Relaxed surfaces of Be5SiC2N2 (Pmmn)

Miller indices refer to the conventional cell with roughly a = 5.8 Å, b = 6.2 Å, c = 4.3 Å. A slab's termination, or an adsorbate's site, needn't be the most stable one. Unless it was free, the lattice is the bulk crystal's, which may come from another functional.

A (021) slab (50 Be, 20 C, 20 N and 10 Si atoms), relaxed in r2SCAN with the first 28 atoms held:
100
Lattice="5.8262 0 0 0 10.5183 0 0 0 25.5472" pbc="T T F"
Si 1.457 7.269 10.928
Be 4.37 7.292 10.912
Be 0.024 4.957 11.155
Be 2.889 4.957 11.155
Be 2.937 2.719 11.881
Be 5.802 2.719 11.881
Be 1.457 0.384 12.125
Si 4.37 0.407 12.108
Be 2.937 8.418 12.478
Be 5.802 8.418 12.478
C 1.457 7.405 12.743
N 2.923 10.113 12.706
N 5.816 10.113 12.706
C 4.37 2.099 12.777
C 1.457 2.165 12.77
N 0.01 4.67 12.841
N 2.903 4.67 12.841
C 4.37 7.378 12.804
Be 0.024 6.365 13.069
Be 2.889 6.365 13.069
Si 1.457 3.858 13.439
Be 4.37 3.88 13.422
Be 0.024 1.545 13.666
Be 2.889 1.545 13.666
Be 2.937 9.827 14.392
Be 5.802 9.827 14.392
Be 1.457 7.491 14.635
Si 4.37 7.514 14.619
Be 2.993 9.625 7.194
Be 5.746 9.625 7.194
Be 0.069 4.391 7.378
Be 2.844 4.391 7.378
Si 4.37 6.9 7.423
Be 1.457 7.006 7.444
Be 0.02 2.375 7.471
Be 2.893 2.375 7.471
C 1.457 3.393 7.59
N 0.04 6.139 7.579
N 2.873 6.139 7.579
N 2.931 0.699 7.696
N 5.808 0.699 7.696
C 4.37 3.451 7.683
C 4.37 8.651 7.679
C 1.457 8.834 7.771
Si 1.457 0.147 8.415
Be 4.37 0.441 8.488
Be 0.021 8.368 8.78
Be 2.892 8.368 8.78
Be 0.022 5.838 9.277
Be 2.891 5.838 9.277
Be 1.457 3.503 9.465
Si 4.37 3.671 9.503
Be 0.013 1.376 10.042
Be 2.9 1.376 10.042
C 1.457 0.322 10.221
C 4.37 5.469 10.165
C 1.457 5.597 10.246
C 4.37 0.313 10.279
N 2.917 3.014 10.268
N 5.823 3.014 10.268
N 0.006 8.151 10.403
N 2.907 8.151 10.403
Be 0.031 9.821 10.622
Be 2.882 9.821 10.622
Be 2.944 4.962 14.925
Be 5.795 4.962 14.925
N 2.919 6.632 15.144
N 5.82 6.632 15.144
N 0.004 1.25 15.279
N 2.909 1.25 15.279
C 4.37 3.943 15.327
C 1.457 3.952 15.268
C 4.37 9.186 15.301
C 1.457 9.314 15.382
Be 2.926 2.889 15.505
Be 5.813 2.889 15.505
Si 1.457 0.593 16.044
Be 4.37 0.761 16.082
Be 2.935 8.945 16.27
Be 5.804 8.945 16.27
Be 2.935 6.415 16.767
Be 5.805 6.415 16.767
Be 1.457 3.824 17.059
Si 4.37 4.118 17.132
C 4.37 5.949 17.776
C 1.457 0.814 17.864
N 0.018 3.566 17.851
N 2.895 3.566 17.851
C 1.457 6.132 17.868
C 4.37 0.872 17.958
N 2.953 8.644 17.969
N 5.786 8.644 17.969
Be 2.933 1.89 18.076
Be 5.806 1.89 18.076
Be 4.37 7.777 18.103
Si 1.457 7.883 18.124
Be 2.982 10.392 18.169
Be 5.757 10.392 18.169
Be 0.08 5.159 18.353
Be 2.833 5.159 18.353

A (201) slab (50 Be, 20 C, 20 N and 10 Si atoms), relaxed in r2SCAN:
100
Lattice="6.2349 0 0 0 10.2814 0 0 0 24.6254" pbc="T T F"
Be 0.023 9.679 6.917
Si 4.663 1.979 7.139
Be 3.138 4.36 7.073
Be 4.664 6.936 7.111
Be 6.133 4.364 7.177
N 1.402 0.017 7.425
C 3.081 2.647 7.406
N 1.583 5.1 7.406
C 6.146 7.956 7.428
N 4.893 0.26 7.466
N 4.661 5.284 7.464
Be 4.492 8.929 7.542
C 6.191 2.71 7.59
C 3.205 7.821 7.61
Be 2.544 1.026 7.943
Be 0.494 6.288 7.935
Si 1.647 8.663 7.934
Be 1.538 3.426 8.038
Be 2.705 6.19 8.142
Be 0.259 1.021 8.162
Be 3.312 2.703 9.24
Be 5.637 2.656 9.32
Si 4.733 5.338 9.279
Be 3.646 7.746 9.346
Be 6.078 7.849 9.307
Be 4.615 0.252 9.39
C 3.018 0.98 9.807
N 1.72 3.464 9.83
C 0.067 6.106 9.772
N 1.436 8.624 9.758
C 3.217 6.149 9.929
C 6.167 1.098 9.983
N 4.546 3.71 9.964
N 4.795 8.845 9.969
Si 1.524 1.83 10.439
Be 1.621 7.001 10.441
Be 0.625 4.55 10.475
Be 0.198 9.648 10.488
Be 2.548 9.668 10.461
Be 2.978 4.437 10.562
Be 6.077 6.211 11.6
Be 3.286 1.007 11.69
Be 5.657 0.987 11.686
Be 4.772 3.672 11.708
Be 3.722 6.12 11.655
Si 4.622 8.829 11.732
N 1.71 1.828 12.2
C 0.126 4.47 12.217
N 1.433 6.962 12.215
C 3.036 9.563 12.189
N 4.818 7.178 12.344
C 6.125 9.67 12.342
N 4.541 2.031 12.36
C 3.214 4.578 12.371
Si 1.629 5.311 12.827
Be 1.479 0.187 12.851
Be 0.593 2.872 12.873
Be 2.964 2.852 12.869
Be 2.529 8.02 12.905
Be 0.174 7.929 12.96
Be 3.273 9.703 13.998
Si 4.726 2.029 14.12
Be 3.703 4.472 14.098
Be 6.053 4.492 14.071
Be 4.629 7.139 14.119
Be 5.626 9.591 14.085
N 1.705 0.149 14.595
C 0.084 2.76 14.577
N 1.456 5.295 14.59
C 3.034 7.991 14.63
N 4.53 0.395 14.73
C 3.233 2.879 14.753
N 4.815 5.516 14.801
C 6.183 8.034 14.787
Be 0.614 1.202 15.24
Be 1.635 3.607 15.169
Be 2.605 6.394 15.213
Be 2.939 1.156 15.32
Be 0.172 6.291 15.252
Si 1.518 8.802 15.281
Be 5.992 2.838 16.398
Be 3.545 7.951 16.418
Be 4.712 0.432 16.521
Be 3.706 2.833 16.616
Si 4.604 5.477 16.626
Be 5.757 7.852 16.625
C 3.045 6.319 16.95
C 0.06 1.149 16.969
Be 1.758 5.211 17.018
N 1.357 3.599 17.094
N 4.849 3.841 17.134
C 0.104 6.184 17.132
N 1.589 8.856 17.096
C 3.17 1.212 17.154
N 4.667 9.041 17.153
Si 1.588 1.88 17.42
Be 1.587 7.205 17.448
Be 0.118 9.777 17.383
Be 3.113 9.78 17.486
Be 6.228 4.461 17.642
